Relaxed crystal structures

SeO2 (Pm), relaxed in r2SCAN+rVV10:
{"group": "Pm", "cell": {"a": 4.401, "b": 5.135, "c": 4.272, "beta": 103.45}, "sites": [["Se", "1a", 0.003, 0, 0.305], ["Se", "1b", 0.3266, 0.5, 0.1609], ["O", "1a", 0.6271, 0, 0.2647], ["O", "1b", 0.3358, 0.5, 0.542], ["O", "2c", 0.0299, 0.2515, 0.0163]]}

SeO2 (P21), relaxed in r2SCAN+rVV10:
{"group": "P2_1", "cell": {"a": 5.53, "b": 4.293, "c": 3.857, "beta": 88.85}, "sites": [["Se", "2a", 0.2104, 0.172, 0.912], ["O", "2a", 0.3639, -0.0043, 0.2059], ["O", "2a", -0.0084, 0.8828, 0.7859]]}

SeO2 (Pna21), relaxed in r2SCAN+rVV10:
{"group": "Pna2_1", "cell": {"a": 11.342, "b": 3.852, "c": 4.17}, "sites": [["Se", "4a", 0.1039, 0.9206, 0.172], ["O", "4a", 0.1804, 0.2142, 0.9906], ["O", "4a", 0.9993, 0.7806, 0.8734]]}

SeO2 (Pna21), relaxed in vdW-DF-cx:
{"group": "Pna2_1", "cell": {"a": 11.33, "b": 3.85, "c": 4.29}, "sites": [["Se", "4a", 0.1045, 0.9164, 0.172], ["O", "4a", 0.1833, 0.2171, 1.0013], ["O", "4a", 0.9997, 0.779, 0.8726]]}

SeO2 (P212121), relaxed in r2SCAN+rVV10:
{"group": "P2_12_12_1", "cell": {"a": 11.515, "b": 3.861, "c": 4.12}, "sites": [["Se", "4a", 0.3527, 0.9199, 0.1799], ["O", "4a", 0.4291, 0.2099, -0.0049], ["O", "4a", 0.25, 0.7796, 0.8774]]}

SeO2 (P21/c), relaxed in vdW-DF-cx:
{"group": "P2_1/n", "cell": {"a": 5.877, "b": 4.365, "c": 7.599, "beta": 101.5}, "sites": [["Se", "4e", 0.8797, 0.7868, 0.1476], ["O", "4e", 0.7566, 0.9108, 0.9471], ["O", "4e", 0.8864, 0.1157, 0.296]]}
